Relaxed structures: In0.25Ga0.75As0.125P0.875/In0.0625Al0.3125Ga0.625As on Al0.75Ga0.25As(001)

Each layer is strained to the substrate's lattice, and an alloy is one quasirandom cell.

Bulk In0.25Ga0.75As0.125P0.875, strained in its (001) plane (2 As, 12 Ga, 4 In and 14 P atoms), relaxed in r2SCAN+rVV10:
32
Lattice="8.0073 0 0 0 8.0073 0 0 0 10.9777" pbc="T T T"
Ga 4.03 0.007 0.722
In 7.988 0.021 0.72
Ga 4.021 3.996 0.709
In 7.992 3.979 0.71
P 2.117 4.007 2.106
P 5.891 3.995 2.132
P 2.105 7.999 2.128
P 5.906 0.003 2.154
Ga 2.105 2.013 3.42
Ga 5.912 2.006 3.414
Ga 5.953 5.995 3.449
Ga 2.057 5.988 3.454
As 7.994 2.08 4.68
P 8 5.923 4.705
P 4.028 1.996 4.823
P 4.012 6.015 4.841
Ga 4.06 3.996 6.122
Ga 7.941 4.029 6.134
Ga 4.023 0.014 6.163
In 7.987 7.981 6.187
As 2.013 3.925 7.446
P 2.116 0.093 7.531
P 5.98 4.013 7.532
P 5.888 8 7.614
Ga 2.055 1.985 8.922
Ga 5.958 2.014 8.893
In 2.056 6.03 8.943
Ga 5.94 5.994 8.91
P 8.005 1.994 10.127
P 7.896 6.009 10.214
P 4.013 2.01 10.328
P 4.104 5.999 10.41

Bulk In0.0625Al0.3125Ga0.625As, strained in its (001) plane (5 Al, 16 As, 10 Ga and 1 In atoms), relaxed in r2SCAN+rVV10:
32
Lattice="8.0073 0 0 0 8.0073 0 0 0 11.4086" pbc="T T T"
Al 0.004 0 0.713
Ga 4.005 0 0.714
Ga 0.001 4.004 0.706
Ga 4.002 4.004 0.712
As 2.004 0 2.137
As 6.006 0 2.135
As 2.013 4.004 2.116
As 5.993 4.003 2.112
Al 2.021 2.016 3.536
Ga 5.984 2.017 3.54
Al 2.02 5.991 3.537
Ga 5.982 5.99 3.539
As 0.002 2.096 4.902
As 0 5.911 4.902
As 4.001 2 4.994
As 4.001 6.007 4.995
Al 4.01 0 6.427
In 8.005 0 6.418
Ga 4.006 4.004 6.422
Al 8.002 4.004 6.41
As 1.998 4.003 7.841
As 6.007 4.004 7.845
As 2.096 -0.001 7.928
As 5.914 0.001 7.934
Ga 2.016 2.02 9.296
Ga 5.991 2.023 9.298
Ga 2.017 5.986 9.296
Ga 5.992 5.986 9.298
As -0.001 2.002 10.699
As 4.004 2.014 10.72
As 0 6.005 10.698
As 4.005 5.993 10.72

A superlattice of the two layers (8 Al, 27 As, 33 Ga, 7 In and 21 P atoms), relaxed in r2SCAN:
96
Lattice="8.0073 0 0 0 8.0073 0 0 0 33.5816" pbc="T T T"
In 0.001 4.006 0.718
Ga 4.001 4.018 0.677
In 0.008 8.004 0.719
Ga 3.998 7.99 0.709
P 2.125 4.011 2.118
P 5.881 4.02 2.099
P 5.901 7.989 2.116
P 2.107 7.995 2.153
Ga 2.107 2.015 3.43
Ga 5.904 2.006 3.373
Ga 5.948 5.998 3.448
Ga 2.059 5.986 3.472
As 7.98 2.081 4.667
P 7.994 5.924 4.711
P 4.038 1.998 4.817
P 4.016 6.017 4.85
Ga 4.064 3.996 6.124
Ga 7.935 4.027 6.132
Ga 4.028 0.019 6.169
In 7.984 7.987 6.189
As 2.012 3.924 7.445
P 2.118 0.095 7.537
P 5.98 4.014 7.537
P 5.889 8.002 7.625
Ga 2.059 1.989 8.928
Ga 5.958 2.019 8.9
Ga 5.943 5.992 8.921
In 2.062 6.027 8.951
P 8.006 1.999 10.129
P 7.898 6.01 10.223
P 4.019 2.019 10.342
P 4.111 5.993 10.43
Ga 4.042 0.013 11.707
In 7.983 0.028 11.699
Ga 4.031 3.994 11.728
In 7.992 3.977 11.695
P 2.103 4.006 13.106
P 2.107 8.006 13.089
P 5.912 0.016 13.152
P 5.916 3.989 13.154
Ga 2.087 1.998 14.404
Ga 2.048 6.01 14.422
Ga 5.971 6.007 14.447
Ga 5.933 2.001 14.454
P 0.01 6.011 15.727
As 0.016 1.997 15.753
P 3.997 1.995 15.811
P 4.003 6.012 15.791
Ga 3.999 4.01 17.086
Ga 0.008 4.056 17.102
Al 0.011 7.955 17.116
Ga 4.002 8 17.12
As 2.021 4.015 18.51
As 5.989 4.015 18.496
As 2.005 7.994 18.544
As 6.009 7.995 18.53
Al 2.019 2.017 19.921
Ga 5.99 2.017 19.919
Al 2.028 5.988 19.945
Ga 5.975 5.988 19.942
As 0.002 2.096 21.289
As 0 5.908 21.296
As 4.003 1.999 21.378
As 4.001 6.008 21.405
Al 4.01 0.005 22.826
In 8.006 -0.001 22.809
Ga 4.006 3.997 22.817
Al 8.001 4 22.8
As 1.994 3.998 24.232
As 6.011 3.999 24.236
As 2.094 -0.001 24.326
As 5.918 0 24.33
Ga 2.011 2.022 25.695
Ga 5.995 2.022 25.695
Ga 2.012 5.979 25.691
Ga 5.994 5.979 25.692
As 4.004 2.021 27.11
As 8.005 2.002 27.105
As 4.004 5.982 27.11
As 8.005 6.001 27.105
Al 8.006 -0.001 28.526
Ga 4.003 4.001 28.529
Ga 8.004 4 28.533
Ga 4.004 8.006 28.494
As 2.018 0.002 29.924
As 5.984 0.001 29.929
As 2.015 3.999 29.945
As 5.986 4 29.949
Al 2.029 6.01 31.338
Al 2.034 1.995 31.351
Ga 5.958 1.995 31.366
Ga 5.962 6.01 31.357
As 0 1.999 32.676
As 0.002 6.007 32.669
As 3.987 6.012 32.822
As 3.99 1.993 32.85
